Relaxed surfaces of HfCrSi (Pnma)

Miller indices refer to the conventional cell with roughly a = 6.7 Å, b = 3.5 Å, c = 7.9 Å. A slab's termination, or an adsorbate's site, needn't be the most stable one. Unless it was free, the lattice is the bulk crystal's, which may come from another functional.

A (210) slab (20 Cr, 20 Hf and 20 Si atoms), relaxed in r2SCAN:
60
Lattice="7.8539 0 0 0 9.8568 0 0 0 26.162" pbc="T T F"
Si 2.896 2.682 7.431
Si 1.031 7.611 7.431
Hf 2.525 0.03 7.856
Hf 1.402 4.959 7.856
Cr 0.497 2.121 8.218
Cr 4.346 4.584 8.248
Cr 3.43 7.05 8.218
Cr 7.435 9.512 8.248
Hf 5.228 1.751 8.662
Si 6.788 4.004 8.653
Hf 6.552 6.679 8.662
Si 4.993 8.933 8.653
Si 1.084 0.458 10.024
Si 2.843 5.386 10.024
Hf 2.599 2.71 10.204
Hf 1.327 7.638 10.204
Cr 7.386 2.316 10.612
Cr 0.445 4.778 10.552
Cr 4.395 7.244 10.612
Cr 3.482 9.707 10.552
Hf 5.287 4.385 11.053
Hf 6.494 9.313 11.053
Si 4.974 1.714 11.299
Si 6.807 6.642 11.299
Si 1.058 3.183 12.411
Si 2.869 8.111 12.411
Hf 1.346 0.514 12.656
Hf 2.581 5.442 12.656
Cr 4.392 0.074 13.111
Cr 3.462 2.622 13.051
Cr 7.388 5.002 13.111
Cr 0.465 7.55 13.051
Hf 6.508 2.181 13.506
Hf 5.272 7.11 13.506
Si 4.985 4.441 13.751
Si 6.796 9.369 13.751
Si 2.88 0.982 14.863
Si 1.047 5.91 14.863
Hf 1.36 3.239 15.109
Hf 2.567 8.168 15.109
Cr 0.468 0.379 15.549
Cr 3.459 5.308 15.549
Cr 4.372 2.846 15.61
Cr 7.409 7.774 15.61
Hf 6.526 4.914 15.958
Hf 5.255 9.842 15.958
Si 6.77 2.238 16.138
Si 5.011 7.166 16.138
Hf 2.625 0.945 17.5
Si 2.862 3.62 17.509
Hf 1.302 5.873 17.5
Si 1.065 8.548 17.509
Cr 7.357 0.574 17.944
Cr 0.419 3.04 17.914
Cr 4.424 5.503 17.944
Cr 3.508 7.969 17.914
Hf 5.329 2.665 18.306
Hf 6.452 7.594 18.306
Si 4.958 0.013 18.731
Si 6.823 4.942 18.731

A (112) slab (20 Cr, 20 Hf and 20 Si atoms), relaxed in r2SCAN:
60
Lattice="7.5698 0 0 3.51 10.1244 0 0 0 26.2221" pbc="T T F"
Si 4.524 2.22 7.465
Cr 6.135 4.13 7.509
Si 3.446 9.899 7.574
Hf 2.021 1.516 7.959
Hf 7.964 6.479 8.157
Cr 3.147 7.514 8.164
Cr 5.636 8.724 8.209
Hf 8.423 9.759 8.329
Hf 3.339 4.447 8.53
Si 5.318 6.279 8.519
Si 8.319 3.847 8.67
Cr 6.707 1.885 8.783
Cr 4.316 2.166 10.01
Si 2.861 0.183 10.052
Si 9.263 7.922 10.123
Hf 3.745 9.696 10.346
Hf 6.202 4.48 10.446
Cr 9.005 5.502 10.582
Cr 3.876 6.691 10.573
Hf 6.662 7.677 10.758
Hf 1.514 2.518 10.941
Si 3.587 4.291 11.189
Si 6.479 1.887 11.271
Cr 8.529 10.019 11.291
Cr 2.577 0.122 12.487
Si 7.519 5.854 12.549
Si 4.597 8.267 12.464
Hf 9.572 7.634 12.801
Hf 4.409 2.439 12.977
Cr 7.244 3.462 13.098
Cr 2.08 4.646 13.124
Hf 4.915 5.669 13.245
Hf 7.322 0.474 13.421
Si 1.806 2.255 13.673
Cr 6.747 7.986 13.735
Si 8.238 9.966 13.758
Cr 4.305 8.214 14.931
Si 5.737 3.818 15.033
Si 2.846 6.221 14.951
Hf 7.811 5.59 15.282
Hf 2.663 0.431 15.465
Cr 5.449 1.417 15.65
Cr 7.889 2.607 15.64
Hf 3.122 3.629 15.776
Hf 9.09 8.537 15.876
Si 7.632 0.187 16.099
Cr 5.009 5.943 16.212
Si 6.464 7.926 16.171
Cr 2.618 6.224 17.44
Si 8.576 4.261 17.552
Si 4.007 1.83 17.703
Hf 5.986 3.661 17.692
Hf 4.412 8.474 17.893
Cr 7.199 9.509 18.012
Cr 6.178 0.594 18.057
Hf 1.361 1.629 18.065
Hf 7.304 6.592 18.263
Si 9.389 8.334 18.648
Cr 3.19 3.978 18.713
Si 4.801 5.889 18.757

A (110) slab (16 Cr, 16 Hf and 16 Si atoms), relaxed in r2SCAN:
48
Lattice="7.5698 0 0 0 7.8539 0 0 0 27.5608" pbc="T T F"
Hf 3.374 1.325 7.761
Cr 3.901 4.363 7.854
Si 0.745 1.071 8.051
Si 4.567 6.818 8.17
Cr 1.54 3.45 8.606
Hf 2.014 6.577 8.947
Hf 6.233 2.527 9.124
Cr 6.732 7.441 9.313
Si 7.456 4.984 9.649
Si 3.653 2.869 9.836
Cr 4.316 0.463 10.204
Hf 4.904 5.299 10.481
Hf 1.547 1.329 10.705
Cr 2.057 4.386 11.001
Si 6.482 1.043 11.34
Si 2.835 6.772 11.447
Cr 7.268 3.481 11.698
Hf 0.227 6.497 12.038
Hf 4.431 2.586 12.33
Cr 4.98 7.383 12.618
Si 1.819 2.866 12.96
Si 5.749 4.984 13.001
Cr 2.59 0.467 13.355
Hf 3.146 5.263 13.691
Hf 7.331 1.336 13.87
Cr 0.317 4.394 14.205
Si 4.728 1.057 14.559
Si 1.088 6.793 14.6
Cr 5.497 3.457 14.943
Hf 6.046 6.513 15.23
Hf 2.68 2.57 15.522
Cr 3.209 7.408 15.863
Si 0.072 2.845 16.113
Si 3.996 4.97 16.221
Cr 0.85 0.459 16.56
Hf 1.361 5.256 16.856
Hf 5.573 1.372 17.08
Cr 6.161 4.39 17.357
Si 6.824 6.795 17.725
Si 3.021 1.057 17.912
Cr 3.745 3.514 18.248
Hf 4.245 6.454 18.436
Hf 0.894 2.651 18.614
Cr 1.367 7.377 18.955
Si 5.91 2.892 19.39
Si 2.163 4.999 19.51
Cr 6.575 0.436 19.706
Hf 7.103 5.252 19.8

A (111) slab (16 Cr, 16 Hf and 16 Si atoms), relaxed in r2SCAN:
48
Lattice="7.5698 0 0 1.755 8.4787 0 0 0 26.4832" pbc="T T F"
Cr 1.554 4.888 7.592
Cr 4.426 1.473 7.892
Hf 6.392 3.789 7.896
Si 3.725 3.862 8.244
Si 4.532 8.148 8.38
Hf 1.601 2.119 8.728
Hf 2.031 7.599 9.05
Si 7.455 5.901 9.136
Si 6.578 1.517 9.153
Cr 6.68 8.201 9.774
Hf 4.842 5.828 9.885
Cr 2.09 4.802 10.066
Cr 7.246 3.681 10.457
Hf 4.45 2.653 10.608
Cr 2.557 0.288 10.851
Si 1.825 2.68 11.339
Si 2.83 6.858 11.429
Hf 7.333 0.893 11.647
Hf 7.793 6.369 11.877
Si 4.728 0.404 12.145
Si 5.738 4.623 12.166
Cr 4.989 6.988 12.704
Hf 3.15 4.607 12.899
Cr 7.876 3.599 13.085
Cr 5.507 2.473 13.397
Hf 2.664 1.465 13.583
Cr 2.58 7.562 13.778
Si 7.645 1.449 14.317
Si 8.656 5.668 14.338
Hf 7.346 8.182 14.606
Hf 6.051 5.178 14.835
Si 3.988 3.392 15.144
Si 4.739 7.692 15.053
Cr 3.257 5.784 15.632
Hf 1.364 3.419 15.875
Cr 6.137 2.39 16.026
Cr 3.724 1.27 16.416
Hf 0.972 0.244 16.597
Cr 8.459 6.35 16.708
Si 5.928 0.171 17.347
Si 6.805 4.555 17.33
Hf 5.538 6.952 17.433
Hf 4.213 3.953 17.755
Si 3.037 6.403 18.103
Si 2.089 2.21 18.239
Hf 6.991 2.283 18.587
Cr 1.388 4.599 18.591
Cr 4.26 1.185 18.89

A (012) slab (16 Cr, 16 Hf and 16 Si atoms, net moment 0.3 μB), relaxed in r2SCAN:
48
Lattice="6.6345 0 0 0 10.7156 0 0 0 25.0587" pbc="T T F"
Cr 0.822 10.1 7.518
Si 1.671 7.734 7.689
Hf 6.421 2.197 7.827
Si 5.026 10.61 7.846
Hf 0.282 5.419 8.232
Cr 5.791 8.168 8.163
Cr 2.352 3.488 8.877
Hf 3.476 6.256 9.001
Si 1.81 1.099 9.104
Si 4.847 3.932 9.143
Hf 3.105 9.422 9.361
Cr 4.236 1.539 9.536
Cr 0.874 7.597 10.138
Hf 6.412 10.401 10.275
Si 1.563 5.24 10.56
Si 5.047 8.006 10.562
Hf 0.194 2.871 10.782
Cr 5.735 5.643 10.896
Cr 2.441 0.971 11.489
Hf 3.556 3.764 11.634
Si 1.753 9.331 11.768
Si 4.89 1.411 11.923
Hf 3.11 6.981 12.131
Cr 4.199 9.783 12.143
Cr 0.881 5.051 12.916
Hf 6.427 7.853 12.928
Si 1.573 2.707 13.136
Si 5.07 5.502 13.29
Hf 0.239 0.354 13.425
Cr 5.758 3.147 13.569
Cr 2.418 9.191 14.162
Hf 3.511 1.247 14.277
Si 1.73 6.827 14.497
Si 4.881 9.594 14.499
Hf 3.095 4.433 14.784
Cr 4.191 7.237 14.921
Cr 0.919 2.579 15.523
Hf 6.423 5.412 15.697
Si 1.529 0.186 15.916
Si 5.127 3.019 15.955
Hf 0.159 8.578 16.058
Cr 5.67 0.63 16.182
Hf 3.599 9.414 16.826
Cr 2.474 6.665 16.896
Hf 3.104 1.921 17.232
Si 1.709 4.224 17.213
Si 4.988 7.1 17.37
Cr 4.139 4.733 17.541
